Relaxed structures from a DFT study of the step O-H* + SiMe2(NMe2)2 → O-SiMe(NMe2)2* + CH4 on amorphous SiO2 with 4.1 OH per nm²

They can include metastable forms, forms that only their symmetry keeps from distorting, and reference structures, such as a clean host or a free molecule. Many lattices were held, and may come from another functional. Learned potentials proposed many of the starting structures, and made any amorphous part.

A slab (5 C, 26 H, 2 N, 60 O and 30 Si atoms), relaxed in r2SCAN+rVV10 with the first 34 atoms held:
123
Lattice="12.0481 0 0 -0.1842 12.0409 0 0 0 23" pbc="T T F"
H 6.495 8.504 4.75
H 5.891 4.253 4.939
H 1.397 2.37 4.971
H 11.44 11.547 4.986
O 0.269 11.591 5.368
O 0.771 2.226 5.683
O 8.161 3.645 5.842
H 10.633 4.226 5.962
Si 6.606 3.958 6.186
Si 6.571 8.685 6.199
Si 0.771 0.764 6.404
O 7.192 10.182 6.494
H 2.94 4.14 6.634
Si 9.444 3.98 6.777
O 7.549 7.546 6.842
O 5.076 8.57 6.836
O 5.941 2.668 6.897
O 2.237 0.405 6.96
O 6.488 5.182 7.231
O 9.145 0.083 7.454
O 11.695 0.874 7.534
O 9.067 5.368 7.56
O 3.884 10.753 7.625
O 9.703 2.679 7.701
Si 7.654 6.183 7.718
Si 7.948 10.878 7.75
Si 3.326 0.06 8.097
Si 10.2 1.178 8.051
Si 4.285 9.267 8.062
O 8.806 9.659 8.397
O 2.968 8.441 8.585
O 6.863 11.426 8.851
O 5.329 9.28 9.312
O 2.308 11.819 9.435
Si 3.013 4.291 8.074
O 2.986 5.886 8.218
O 4.47 1.166 8.411
Si 5.362 2.518 8.418
O 4.383 3.753 8.74
O 1.803 3.556 8.866
O 7.318 6.416 9.286
Si 2.837 7.022 9.325
O 6.529 2.622 9.553
O 10.354 1.1 9.653
O 1.388 6.802 10.03
Si 9.192 9.476 9.971
O 11.73 3.297 10.283
O 4.125 7.026 10.326
O 10.67 10.005 10.29
Si 1.3 3.305 10.387
O 9.039 3.19 10.511
O 8.998 7.96 10.46
Si 7.104 11.496 10.455
Si 10.453 2.381 10.652
Si 7.654 7.081 10.716
Si 4.956 8.397 10.659
O 7.965 0.866 10.795
Si 7.609 2.44 10.752
Si 2.007 0.27 10.894
O 1.934 1.905 10.948
O 8.168 10.361 10.858
O 6.402 7.994 11.24
O 0.34 11.759 11.15
O 1.739 4.573 11.336
Si 1.19 6.109 11.492
O 5.853 11.332 11.469
O 3.965 9.255 11.599
Si 11.407 10.577 11.611
O 7.945 6.053 11.921
O 2.773 11.626 12.024
O 10.732 1.863 12.146
O 11.751 6.053 12.144
O 0.168 9.302 12.195
O 7.121 2.782 12.256
O 1.971 7.178 12.451
Si 3.366 10.269 12.709
O 10.362 11.272 12.67
Si 1.159 8.426 13.145
Si 5.952 11.289 13.119
Si 10.316 0.757 13.247
H 2.684 2.782 13.206
H 8.032 10.463 13.258
H 1.014 3.264 13.515
Si 8.267 6.475 13.474
O 9.753 7.155 13.486
O 8.761 1.02 13.593
Si 7.369 1.889 13.618
Si 11.224 6.508 13.64
O 2.274 9.491 13.635
O 7.146 10.293 13.604
O 6.23 0.744 13.687
O 4.576 10.678 13.686
H 7.08 8.38 13.857
C 1.963 3.009 13.996
O 7.159 7.446 14.106
O 0.192 7.668 14.213
O 8.342 5.13 14.391
H 3.704 1.063 14.496
H 2.33 3.903 14.528
O 11.215 0.969 14.55
O 11.044 5.258 14.636
H 9.268 4.965 14.664
H 7.507 3.747 14.796
N 1.798 1.865 14.874
O 7.234 2.81 14.915
H 11.512 4.437 14.989
C 3.065 1.329 15.344
Si 0.289 1.56 15.586
H 2.911 0.429 15.942
H 9.646 2.62 15.878
H 3.62 2.058 15.954
N 11.692 3.118 16.107
C 10.308 3.096 16.602
H 0.596 11.415 16.61
H 1.553 3.766 16.742
H 9.957 4.119 16.772
C 0.426 0.343 16.972
C 0.516 3.795 17.081
H 0.215 4.843 17.183
H 11.489 0.178 17.419
H 10.221 2.557 17.557
H 1.106 0.676 17.76
H 0.46 3.33 18.075

A slab (5 C, 26 H, 2 N, 60 O and 30 Si atoms), relaxed in rev-vdW-DF2 with the first 34 atoms held:
123
Lattice="12.0481 0 0 -0.1842 12.0409 0 0 0 23" pbc="T T F"
H 6.495 8.504 4.75
H 5.891 4.253 4.939
H 1.397 2.37 4.971
H 11.44 11.547 4.986
O 0.269 11.591 5.368
O 0.771 2.226 5.683
O 8.161 3.645 5.842
H 10.633 4.226 5.962
Si 6.606 3.958 6.186
Si 6.571 8.685 6.199
Si 0.771 0.764 6.404
O 7.192 10.182 6.494
H 2.94 4.14 6.634
Si 9.444 3.98 6.777
O 7.549 7.546 6.842
O 5.076 8.57 6.836
O 5.941 2.668 6.897
O 2.237 0.405 6.96
O 6.488 5.182 7.231
O 9.145 0.083 7.454
O 11.695 0.874 7.534
O 9.067 5.368 7.56
O 3.884 10.753 7.625
O 9.703 2.679 7.701
Si 7.654 6.183 7.718
Si 7.948 10.878 7.75
Si 3.326 0.06 8.097
Si 10.2 1.178 8.051
Si 4.285 9.267 8.062
O 8.806 9.659 8.397
O 2.968 8.441 8.585
O 6.863 11.426 8.851
O 5.329 9.28 9.312
O 2.308 11.819 9.435
Si 2.997 4.286 8.077
O 2.914 5.89 8.21
O 4.474 1.17 8.431
Si 5.364 2.534 8.433
O 4.387 3.785 8.761
O 1.793 3.511 8.863
O 7.308 6.399 9.301
Si 2.812 7.023 9.341
O 6.534 2.643 9.575
O 10.354 1.099 9.669
Si 9.206 9.464 9.979
O 1.358 6.835 10.074
O 11.731 3.318 10.307
O 4.127 6.995 10.329
O 10.695 9.999 10.301
Si 1.311 3.299 10.408
O 9.025 7.934 10.47
Si 7.105 11.491 10.47
O 9.039 3.216 10.552
Si 10.455 2.385 10.68
Si 7.661 7.063 10.74
Si 4.954 8.383 10.667
O 7.967 0.869 10.834
Si 7.602 2.455 10.795
Si 2.03 0.261 10.92
O 8.177 10.349 10.879
O 1.958 1.905 10.996
O 0.356 11.751 11.2
O 6.409 7.996 11.265
O 1.771 4.576 11.352
Si 1.187 6.107 11.539
O 5.85 11.315 11.498
O 3.94 9.228 11.616
Si 11.41 10.561 11.655
O 7.941 6.035 11.964
O 2.81 11.628 12.061
O 10.755 1.869 12.186
O 11.742 6.028 12.204
O 7.097 2.798 12.307
O 0.154 9.268 12.252
O 1.988 7.159 12.519
O 10.352 11.26 12.72
Si 3.379 10.249 12.753
Si 1.16 8.408 13.219
Si 5.978 11.268 13.161
Si 10.329 0.764 13.3
H 2.707 2.826 13.263
H 8.089 10.459 13.288
Si 8.243 6.479 13.532
H 1.055 3.369 13.638
O 9.741 7.167 13.55
O 7.198 10.282 13.647
O 6.221 0.733 13.743
O 8.768 1.038 13.658
Si 7.357 1.9 13.68
Si 11.211 6.486 13.714
O 2.274 9.493 13.705
O 4.607 10.624 13.74
H 7.078 8.41 13.915
C 2.016 3.07 14.086
O 7.12 7.458 14.156
O 0.196 7.643 14.305
H 3.73 1.081 14.521
O 8.319 5.131 14.468
O 11.245 0.97 14.607
H 2.438 3.948 14.623
H 9.266 4.968 14.726
O 11.002 5.221 14.703
H 7.487 3.767 14.871
N 1.839 1.917 14.957
O 7.202 2.819 14.992
H 11.474 4.393 15.101
C 3.105 1.337 15.393
Si 0.322 1.575 15.657
H 2.942 0.417 15.973
H 3.69 2.044 16.018
H 9.647 2.554 16.021
N 11.69 3.133 16.201
C 10.314 3.057 16.735
H 0.652 11.409 16.657
H 1.553 3.852 16.794
H 9.926 4.074 16.917
C 0.465 0.334 17.036
C 0.518 3.827 17.167
H 0.172 4.866 17.303
H 11.519 0.149 17.476
H 10.275 2.51 17.697
H 1.141 0.667 17.839
H 0.514 3.336 18.16

A slab (5 C, 26 H, 2 N, 60 O and 30 Si atoms), relaxed in PBEsol with the first 34 atoms held:
123
Lattice="12.0481 0 0 -0.1842 12.0409 0 0 0 23" pbc="T T F"
H 6.495 8.504 4.75
H 5.891 4.253 4.939
H 1.397 2.37 4.971
H 11.44 11.547 4.986
O 0.269 11.591 5.368
O 0.771 2.226 5.683
O 8.161 3.645 5.842
H 10.633 4.226 5.962
Si 6.606 3.958 6.186
Si 6.571 8.685 6.199
Si 0.771 0.764 6.404
O 7.192 10.182 6.494
H 2.94 4.14 6.634
Si 9.444 3.98 6.777
O 7.549 7.546 6.842
O 5.076 8.57 6.836
O 5.941 2.668 6.897
O 2.237 0.405 6.96
O 6.488 5.182 7.231
O 9.145 0.083 7.454
O 11.695 0.874 7.534
O 9.067 5.368 7.56
O 3.884 10.753 7.625
O 9.703 2.679 7.701
Si 7.654 6.183 7.718
Si 7.948 10.878 7.75
Si 3.326 0.06 8.097
Si 10.2 1.178 8.051
Si 4.285 9.267 8.062
O 8.806 9.659 8.397
O 2.968 8.441 8.585
O 6.863 11.426 8.851
O 5.329 9.28 9.312
O 2.308 11.819 9.435
Si 3.011 4.291 8.086
O 2.972 5.896 8.199
O 4.473 1.168 8.414
Si 5.365 2.526 8.425
O 4.395 3.773 8.764
O 1.805 3.549 8.893
O 7.314 6.399 9.297
Si 2.833 7.018 9.336
O 6.535 2.615 9.563
O 10.364 1.096 9.662
O 1.381 6.796 10.047
Si 9.186 9.466 9.983
O 11.732 3.308 10.305
O 4.13 7.007 10.339
O 10.666 10.005 10.32
Si 1.308 3.308 10.425
O 9.041 3.206 10.535
O 9.015 7.937 10.458
Si 7.101 11.493 10.468
Si 10.455 2.381 10.666
Si 7.662 7.063 10.736
Si 4.96 8.388 10.665
O 7.999 0.856 10.804
Si 7.613 2.433 10.768
Si 2.011 0.263 10.907
O 8.149 10.336 10.891
O 1.949 1.905 10.999
O 0.334 11.76 11.161
O 6.409 7.989 11.259
O 1.748 4.565 11.394
Si 1.185 6.112 11.526
O 5.847 11.37 11.502
O 3.979 9.246 11.63
Si 11.417 10.563 11.649
O 7.945 6.037 11.953
O 2.767 11.614 12.051
O 10.744 1.859 12.17
O 11.736 6.091 12.151
O 0.184 9.288 12.229
O 7.093 2.768 12.27
O 2.002 7.164 12.489
Si 3.365 10.252 12.745
O 10.398 11.26 12.749
Si 1.16 8.394 13.195
H 8 10.399 13.198
Si 5.948 11.306 13.162
Si 10.313 0.76 13.273
H 2.508 2.672 13.361
Si 8.293 6.468 13.516
O 9.757 7.214 13.497
O 8.749 0.99 13.615
O 7.135 10.279 13.638
Si 7.372 1.903 13.651
Si 11.206 6.472 13.692
O 2.282 9.472 13.694
O 4.562 10.696 13.741
O 6.217 0.76 13.778
H 7.07 8.352 13.922
H 1.093 3.574 13.962
O 7.153 7.406 14.176
C 2.02 3.062 14.273
O 0.2 7.642 14.279
O 8.471 5.116 14.423
O 11.186 1.043 14.61
H 9.495 5.013 14.583
O 11.034 5.176 14.61
H 2.698 3.821 14.715
H 7.686 3.814 14.748
H 3.453 0.818 14.78
O 7.327 2.878 14.924
N 1.744 1.996 15.22
H 11.391 4.017 15.37
C 2.932 1.277 15.641
Si 0.174 1.628 15.725
H 9.455 2.611 15.999
H 3.653 1.96 16.134
N 11.484 3.254 16.209
H 2.679 0.473 16.351
C 10.102 3.121 16.73
H 1.31 4.041 16.81
H 9.691 4.128 16.911
H 0.348 11.549 16.899
C 0.145 0.5 17.191
C 0.285 3.953 17.2
H 11.919 4.961 17.368
H 11.158 0.347 17.537
H 10.105 2.557 17.677
H 0.753 0.867 18.034
H 0.301 3.398 18.153
